Relaxed crystal structures

Y4N3 (R-3m), relaxed in optB86b-vdW:
{"group": "R-3m", "cell": {"a": 3.474, "c": 34.327}, "sites": [["Y", "6c", 0, 0, 0.1194], ["Y", "6c", 0, 0, 0.3729], ["N", "3a", 0, 0, 0], ["N", "6c", 0, 0, 0.2491]]}

Ca2Zr2N3 (R-3m), relaxed in optB86b-vdW:
{"group": "R-3m", "cell": {"a": 3.312, "c": 34.249}, "sites": [["Ca", "6c", 0, 0, 0.1162], ["Zr", "6c", 0, 0, 0.371], ["N", "3a", 0, 0, 0], ["N", "6c", 0, 0, 0.2586]]}

Ca2Hf2N3 (R-3m), relaxed in optB86b-vdW:
{"group": "R-3m", "cell": {"a": 3.282, "c": 34.032}, "sites": [["Ca", "6c", 0, 0, 0.1167], ["Hf", "6c", 0, 0, 0.3711], ["N", "3a", 0, 0, 0], ["N", "6c", 0, 0, 0.2596]]}

ScZr2B2N2 (R-3m), relaxed in optB86b-vdW:
{"group": "R-3m", "cell": {"a": 3.174, "c": 26.566}, "sites": [["Sc", "3a", 0, 0, 0], ["Zr", "6c", 0, 0, 0.4337], ["N", "6c", 0, 0, 0.2849], ["B", "6c", 0, 0, 0.1648]]}

LiB6C8N6 (Pmm2), relaxed in optB86b-vdW:
{"group": "Pmm2", "cell": {"a": 2.505, "b": 16.517, "c": 4.333}, "sites": [["Li", "1a", 0, 0, 0.0007], ["C", "2g", 0, 0.1092, 0.3352], ["C", "2g", 0, 0.1091, 0.666], ["C", "2h", 0.5, 0.1095, 0.833], ["C", "2h", 0.5, 0.1094, 0.1682], ["N", "2g", 0, 0.3028, -0.0002], ["N", "2h", 0.5, 0.3028, 0.4998], ["B", "2g", 0, 0.3028, 0.3333], ["B", "2h", 0.5, 0.3028, 0.8332], ["B", "1b", 0, 0.5, 0], ["B", "1d", 0.5, 0.5, 0.5], ["N", "1b", 0, 0.5, 0.3334], ["N", "1d", 0.5, 0.5, 0.8334]]}

Ca2Th2N3 (R-3m), relaxed in optB86b-vdW:
{"group": "R-3m", "cell": {"a": 3.625, "c": 36.321}, "sites": [["Ca", "6c", 0, 0, 0.119], ["Th", "6c", 0, 0, 0.3744], ["N", "3a", 0, 0, 0], ["N", "6c", 0, 0, 0.2529]]}

ScZr2B2N2 (R-3m), relaxed in optB86b-vdW:
{"group": "R-3m", "cell": {"a": 3.18, "c": 52.899}, "sites": [["Zr", "3a", 0, 0, 0], ["Zr", "3b", 0, 0, 0.5], ["Zr", "6c", 0, 0, 0.4335], ["Sc", "6c", 0, 0, 0.283], ["N", "6c", 0, 0, 0.3582], ["N", "6c", 0, 0, 0.0738], ["B", "6c", 0, 0, 0.1337], ["B", "6c", 0, 0, 0.2005]]}

ScHf2B2N2 (R-3m), relaxed in optB86b-vdW:
{"group": "R-3m", "cell": {"a": 3.151, "c": 26.309}, "sites": [["Sc", "3a", 0, 0, 0], ["Hf", "6c", 0, 0, 0.4341], ["N", "6c", 0, 0, 0.2841], ["B", "6c", 0, 0, 0.1644]]}

LiTa2B2N2 (R-3m), relaxed in optB86b-vdW:
{"group": "R-3m", "cell": {"a": 3.053, "c": 25.591}, "sites": [["Li", "3a", 0, 0, 0], ["Ta", "6c", 0, 0, 0.4326], ["N", "6c", 0, 0, 0.279], ["B", "6c", 0, 0, 0.1646]]}

LuHf2B2N2 (R-3m), relaxed in optB86b-vdW:
{"group": "R-3m", "cell": {"a": 3.196, "c": 26.763}, "sites": [["Lu", "3a", 0, 0, 0], ["Hf", "6c", 0, 0, 0.4357], ["N", "6c", 0, 0, 0.2812], ["B", "6c", 0, 0, 0.1643]]}

Hf3BeBN2 (R3m), relaxed in r2SCAN:
{"group": "R3m", "cell": {"a": 3.245, "c": 26.135}, "sites": [["Hf", "3a", 0, 0, 0], ["Hf", "3a", 0, 0, 0.435], ["Hf", "3a", 0, 0, 0.5652], ["N", "3a", 0, 0, 0.2864], ["N", "3a", 0, 0, 0.7141], ["B", "3a", 0, 0, 0.1641], ["Be", "3a", 0, 0, 0.835]]}

Mg2Zr2N3 (R-3m), relaxed in r2SCAN+rVV10:
{"group": "R-3m", "cell": {"a": 3.2, "c": 31.169}, "sites": [["Mg", "6c", 0, 0, 0.1231], ["Zr", "6c", 0, 0, 0.3758], ["N", "3a", 0, 0, 0], ["N", "6c", 0, 0, 0.249]]}

ScHf2B2N2 (P63/mmc), relaxed in optB86b-vdW:
{"group": "P6_3/mmc", "cell": {"a": 3.146, "c": 17.571}, "sites": [["Sc", "2a", 0, 0, 0], ["Hf", "4f", "1/3", "2/3", 0.151], ["N", "4f", "1/3", "2/3", 0.5736], ["B", "2b", 0, 0, 0.25], ["B", "2d", "1/3", "2/3", 0.75]]}
